Relaxed structures from a DFT study of Sn on Hf's site next to interstitial H in HfO2 (P21/c)

They can include metastable forms, forms that only their symmetry keeps from distorting, and reference structures, such as a clean host or a free molecule. Many lattices were held, and may come from another functional. Learned potentials proposed many of the starting structures, and made any amorphous part.

A supercell with the defect (1 H, 31 Hf, 64 O and 1 Sn atoms, charge -1), relaxed in r2SCAN:
97
Lattice="1.7293 0 -10.4475 9.3624 0 5.2101 -5.1136 -10.3633 0.0068" pbc="T T T"
O -1.306 -8.647 -9.637
Hf 0.458 -2.386 -9.308
Hf -2.487 -10.14 -8.916
O 4.341 -0.896 -8.667
O -0.814 -6.095 -8.618
H 2.592 -2.856 -8.398
O 1.055 -9.039 -7.954
O 0.818 -3.929 -7.885
O 1.525 -6.53 -7.714
O 1.429 -1.219 -7.657
O -1.748 -9.501 -7.029
O 3.309 -4.443 -6.915
Hf 5.09 -0.234 -6.775
Hf -0.043 -5.418 -6.721
Hf 5.092 -5.42 -6.742
Hf 2.168 -2.797 -6.406
Hf 2.182 -7.994 -6.319
Hf 7.321 -2.81 -6.306
O 3.917 -1.749 -6.085
O 3.932 -6.961 -6.049
O -1.231 -6.935 -6.01
O 5.742 -3.929 -5.35
O 0.601 -9.119 -5.345
O 5.74 -9.115 -5.334
O 0.605 -3.942 -5.313
O 1.1 -6.462 -5.107
O 6.221 -6.442 -5.116
O 1.15 -1.297 -5.067
O 6.212 -1.261 -5.14
O 2.932 -3.454 -4.456
O -2.214 -8.638 -4.402
O 2.915 -8.64 -4.415
O 8.057 -3.468 -4.421
Hf 4.632 -2.388 -4.168
Hf -0.477 -7.558 -4.13
Hf 4.643 -7.557 -4.146
Hf -0.426 -2.369 -4.131
Hf -3.367 -10.17 -3.696
Hf 1.723 -10.152 -3.726
Hf 6.873 -4.962 -3.702
Hf 1.762 -4.948 -3.733
O 8.545 -0.876 -3.458
O 3.478 -6.051 -3.442
O -1.627 -6.041 -3.409
O 3.493 -0.855 -3.439
O 5.296 -3.837 -2.751
O 0.172 -9.017 -2.727
O 5.287 -8.998 -2.729
O 0.198 -3.846 -2.703
O 0.676 -6.504 -2.493
O 5.776 -6.512 -2.5
O 0.685 -1.333 -2.481
O 5.789 -1.331 -2.517
O 2.538 -4.282 -1.894
O -2.609 -9.498 -1.799
O 2.439 -9.472 -1.812
O 7.563 -4.357 -1.783
Sn 9.264 -0.153 -1.567
Hf -0.874 -5.386 -1.503
Hf 4.227 -5.387 -1.539
Hf 4.236 -0.205 -1.537
Hf 6.423 -7.998 -1.093
Hf 1.306 -7.949 -1.069
Hf 1.358 -2.825 -1.094
Hf 6.463 -2.797 -1.108
O -2.063 -6.897 -0.802
O 3.039 -6.882 -0.804
O 3.059 -1.704 -0.824
O 8.178 -1.711 -0.802
O -0.243 -9.095 -0.11
O 4.847 -9.141 -0.126
O -0.219 -3.885 -0.086
O 4.924 -3.924 -0.14
O 0.237 -6.388 0.131
O 5.351 -6.445 0.115
O 0.277 -1.254 0.13
O 5.371 -1.248 0.097
O 2.281 -3.643 0.624
O 2.062 -8.625 0.815
O 7.195 -3.439 0.806
Hf -1.308 -7.531 1.1
Hf 3.775 -7.53 1.102
Hf 3.818 -2.385 1.053
Hf 0.904 -10.148 1.526
Hf 6.02 -4.955 1.513
Hf 0.906 -4.82 1.6
O 2.606 -6.047 1.829
O 7.743 -0.86 1.801
O 4.435 -9.022 2.497
O 4.445 -3.852 2.493
O 4.943 -6.518 2.722
O 4.944 -1.341 2.71
O 1.628 -9.516 3.428
O 6.763 -4.31 3.412
Hf 8.474 -0.229 3.703
Hf 5.582 -7.997 4.131
O 7.318 -1.734 4.428

A supercell with the defect (1 H, 31 Hf, 64 O and 1 Sn atoms, charge -1), relaxed in HSE06:
97
Lattice="1.7293 0 -10.4475 9.3624 0 5.2101 -5.1136 -10.3633 0.0068" pbc="T T T"
O -1.295 -8.664 -9.658
Hf 0.471 -2.39 -9.301
Hf -2.481 -10.134 -8.918
O -0.826 -6.115 -8.598
O 4.334 -0.908 -8.65
H 2.538 -2.841 -8.454
O 1.066 -9.042 -7.962
O 0.824 -3.944 -7.883
O 1.511 -6.532 -7.703
O 1.421 -1.216 -7.637
O -1.735 -9.483 -7.048
O 3.33 -4.402 -6.954
Hf 5.086 -0.236 -6.775
Hf -0.047 -5.42 -6.719
Hf 5.088 -5.417 -6.745
Hf 2.168 -2.795 -6.4
Hf 2.185 -7.995 -6.317
Hf 7.333 -2.81 -6.302
O 3.904 -1.731 -6.067
O -1.246 -6.92 -5.989
O 3.913 -6.93 -6.029
O 0.614 -9.12 -5.352
O 5.757 -3.926 -5.359
O 5.75 -9.107 -5.347
O 0.618 -3.943 -5.317
O 1.086 -6.464 -5.096
O 6.209 -6.441 -5.108
O 6.201 -1.264 -5.131
O 1.153 -1.317 -5.04
O 2.949 -3.481 -4.478
O -2.206 -8.661 -4.422
O 2.928 -8.657 -4.434
O 8.075 -3.488 -4.438
Hf 4.628 -2.39 -4.169
Hf -0.484 -7.561 -4.13
Hf 4.639 -7.552 -4.146
Hf -0.429 -2.368 -4.126
Hf -3.363 -10.176 -3.696
Hf 1.731 -10.154 -3.728
Hf 6.881 -4.96 -3.703
Hf 1.766 -4.948 -3.731
O -1.64 -6.061 -3.39
O 3.464 -6.069 -3.419
O 3.485 -0.877 -3.419
O 8.541 -0.892 -3.441
O 5.307 -3.839 -2.759
O 0.182 -9.023 -2.737
O 5.301 -8.997 -2.744
O 0.21 -3.849 -2.709
O 0.663 -6.505 -2.483
O 5.765 -6.509 -2.491
O 0.673 -1.331 -2.466
O 5.784 -1.329 -2.507
O 2.549 -4.264 -1.907
O -2.598 -9.484 -1.816
O 2.453 -9.454 -1.831
O 7.573 -4.34 -1.799
Sn 9.257 -0.15 -1.574
Hf -0.88 -5.39 -1.504
Hf 4.222 -5.388 -1.538
Hf 4.233 -0.207 -1.537
Hf 1.31 -7.952 -1.07
Hf 6.426 -8.003 -1.095
Hf 1.364 -2.824 -1.092
Hf 6.47 -2.797 -1.107
O -2.076 -6.88 -0.782
O 3.029 -6.868 -0.787
O 3.05 -1.689 -0.804
O 8.173 -1.689 -0.782
O 4.857 -9.157 -0.144
O -0.232 -9.093 -0.119
O -0.21 -3.885 -0.098
O 4.935 -3.923 -0.147
O 5.339 -6.45 0.124
O 0.223 -6.391 0.138
O 0.266 -1.245 0.137
O 5.362 -1.25 0.106
O 2.283 -3.644 0.62
O 2.072 -8.641 0.797
O 7.208 -3.458 0.786
Hf -1.314 -7.53 1.102
Hf 3.766 -7.527 1.103
Hf 3.814 -2.384 1.056
Hf 0.909 -10.148 1.527
Hf 6.024 -4.954 1.512
Hf 0.903 -4.815 1.591
O 2.596 -6.059 1.842
O 7.732 -0.877 1.822
O 4.448 -9.024 2.484
O 4.46 -3.852 2.484
O 4.929 -6.515 2.73
O 4.935 -1.338 2.72
O 1.64 -9.495 3.41
O 6.775 -4.294 3.393
Hf 8.469 -0.229 3.706
Hf 5.586 -7.998 4.127
O 7.313 -1.718 4.449

A supercell with the defect (1 H, 31 Hf, 64 O and 1 Sn atoms, charge -1), relaxed in PBEsol:
97
Lattice="1.7293 0 -10.4475 9.3624 0 5.2101 -5.1136 -10.3633 0.0068" pbc="T T T"
O -1.303 -8.648 -9.641
Hf 0.481 -2.387 -9.303
Hf -2.486 -10.132 -8.916
O 4.336 -0.901 -8.661
O -0.815 -6.099 -8.614
H 2.527 -2.835 -8.467
O 1.055 -9.038 -7.951
O 0.814 -3.936 -7.875
O 1.527 -6.529 -7.714
O 1.439 -1.218 -7.652
O -1.741 -9.498 -7.031
O 3.323 -4.408 -6.944
Hf 5.091 -0.241 -6.773
Hf -0.041 -5.427 -6.716
Hf 5.094 -5.417 -6.747
Hf 2.158 -2.8 -6.398
Hf 2.181 -7.999 -6.317
Hf 7.326 -2.815 -6.303
O 3.91 -1.746 -6.079
O -1.233 -6.939 -6.006
O 3.923 -6.944 -6.046
O 0.604 -9.121 -5.343
O 5.74 -9.111 -5.334
O 0.607 -3.943 -5.309
O 5.744 -3.928 -5.349
O 1.1 -6.462 -5.105
O 6.221 -6.439 -5.12
O 1.149 -1.299 -5.064
O 6.212 -1.263 -5.141
O 2.935 -3.46 -4.461
O -2.21 -8.641 -4.403
O 2.921 -8.641 -4.417
O 8.068 -3.474 -4.423
Hf 4.635 -2.383 -4.168
Hf -0.474 -7.557 -4.128
Hf 4.648 -7.548 -4.146
Hf -0.427 -2.366 -4.125
Hf -3.368 -10.166 -3.692
Hf 1.726 -10.152 -3.729
Hf 6.876 -4.956 -3.704
Hf 1.76 -4.945 -3.729
O 8.549 -0.883 -3.458
O 3.474 -6.053 -3.436
O -1.63 -6.043 -3.408
O 3.49 -0.859 -3.435
O 0.175 -9.019 -2.725
O 5.296 -8.992 -2.731
O 0.2 -3.847 -2.701
O 5.296 -3.838 -2.749
O 0.674 -6.508 -2.495
O 5.777 -6.513 -2.503
O 0.684 -1.334 -2.481
O 5.789 -1.335 -2.52
O 2.54 -4.284 -1.888
O -2.605 -9.498 -1.799
O 2.433 -9.476 -1.814
O 7.563 -4.362 -1.782
Sn 9.262 -0.158 -1.562
Hf -0.874 -5.393 -1.505
Hf 4.231 -5.394 -1.538
Hf 4.24 -0.211 -1.536
Hf 1.302 -7.955 -1.068
Hf 6.422 -8.004 -1.094
Hf 1.357 -2.828 -1.092
Hf 6.459 -2.805 -1.11
O -2.065 -6.898 -0.8
O 3.037 -6.885 -0.803
O 3.059 -1.705 -0.822
O 8.174 -1.72 -0.794
O -0.243 -9.097 -0.107
O 4.851 -9.138 -0.118
O -0.221 -3.892 -0.093
O 4.922 -3.926 -0.137
O 0.236 -6.39 0.13
O 5.351 -6.444 0.112
O 0.282 -1.247 0.124
O 5.372 -1.247 0.095
O 2.275 -3.631 0.636
O 2.065 -8.626 0.814
O 7.196 -3.441 0.805
Hf -1.307 -7.528 1.102
Hf 3.775 -7.524 1.102
Hf 3.821 -2.38 1.056
Hf 0.902 -10.144 1.526
Hf 6.017 -4.95 1.512
Hf 0.893 -4.82 1.591
O 2.602 -6.042 1.825
O 7.741 -0.859 1.805
O 4.438 -9.02 2.5
O 4.45 -3.849 2.496
O 4.939 -6.516 2.719
O 4.945 -1.34 2.71
O 1.633 -9.512 3.427
O 6.766 -4.311 3.409
Hf 8.477 -0.233 3.706
Hf 5.579 -8.001 4.129
O 7.322 -1.735 4.431

A supercell with the defect (1 H, 31 Hf, 64 O and 1 Sn atoms, charge -1), relaxed in RPBE:
97
Lattice="1.7293 0 -10.4475 9.3624 0 5.2101 -5.1136 -10.3633 0.0068" pbc="T T T"
O -1.325 -8.618 -9.605
Hf 0.463 -2.384 -9.31
Hf -2.49 -10.141 -8.912
O -0.793 -6.064 -8.65
O 4.356 -0.875 -8.696
H 2.597 -2.858 -8.396
O 1.039 -9.034 -7.943
O 0.801 -3.914 -7.875
O 1.541 -6.528 -7.724
O 1.444 -1.22 -7.67
O -1.768 -9.533 -6.995
O 3.285 -4.469 -6.881
Hf 5.093 -0.236 -6.775
Hf -0.043 -5.421 -6.719
Hf 5.093 -5.418 -6.744
Hf 2.162 -2.797 -6.406
Hf 2.18 -7.994 -6.318
Hf 7.317 -2.81 -6.306
O 3.957 -6.997 -6.084
O 3.937 -1.782 -6.116
O -1.206 -6.973 -6.045
O 0.587 -9.122 -5.334
O 5.725 -9.123 -5.32
O 0.588 -3.946 -5.304
O 5.725 -3.932 -5.34
O 6.227 -1.257 -5.151
O 1.117 -6.459 -5.117
O 6.238 -6.438 -5.126
O 1.156 -1.281 -5.089
O -2.236 -8.6 -4.365
O 2.892 -8.603 -4.38
O 2.905 -3.414 -4.423
O 8.035 -3.434 -4.39
Hf 4.634 -2.384 -4.17
Hf -0.471 -7.558 -4.13
Hf 4.648 -7.558 -4.147
Hf -0.425 -2.368 -4.132
Hf -3.371 -10.165 -3.692
Hf 1.721 -10.151 -3.725
Hf 6.869 -4.959 -3.702
Hf 1.76 -4.948 -3.734
O 3.505 -6.015 -3.482
O 3.516 -0.815 -3.476
O 8.565 -0.844 -3.496
O -1.602 -6.004 -3.446
O 0.159 -9.009 -2.714
O 5.272 -8.994 -2.715
O 0.181 -3.841 -2.694
O 5.281 -3.832 -2.741
O 0.693 -6.506 -2.504
O 5.792 -6.518 -2.511
O 0.701 -1.336 -2.494
O 5.802 -1.338 -2.53
O 2.52 -4.314 -1.871
O -2.631 -9.531 -1.765
O 2.409 -9.511 -1.774
O 7.538 -4.395 -1.746
Sn 9.268 -0.156 -1.56
Hf -0.87 -5.385 -1.505
Hf 4.233 -5.388 -1.543
Hf 4.24 -0.204 -1.538
Hf 6.418 -7.998 -1.09
Hf 1.301 -7.947 -1.066
Hf 1.354 -2.828 -1.094
Hf 6.457 -2.799 -1.109
O 3.081 -1.734 -0.86
O -2.038 -6.933 -0.838
O 3.06 -6.913 -0.836
O 8.198 -1.755 -0.837
O -0.259 -9.1 -0.099
O 4.832 -9.134 -0.105
O -0.234 -3.892 -0.077
O 4.912 -3.929 -0.132
O 0.254 -6.383 0.125
O 5.366 -6.438 0.104
O 0.298 -1.256 0.12
O 5.386 -1.244 0.086
O 2.277 -3.636 0.636
O 7.17 -3.402 0.843
O 2.039 -8.59 0.851
Hf 3.823 -2.386 1.05
Hf -1.303 -7.531 1.099
Hf 3.779 -7.529 1.103
Hf 0.9 -10.148 1.526
Hf 6.016 -4.954 1.514
Hf 0.899 -4.823 1.605
O 2.619 -6.022 1.807
O 7.767 -0.822 1.766
O 4.419 -9.017 2.512
O 4.429 -3.848 2.504
O 4.958 -6.519 2.712
O 4.959 -1.345 2.699
O 6.74 -4.347 3.447
O 1.605 -9.553 3.464
Hf 8.478 -0.229 3.702
Hf 5.578 -7.996 4.134
O 7.341 -1.769 4.391
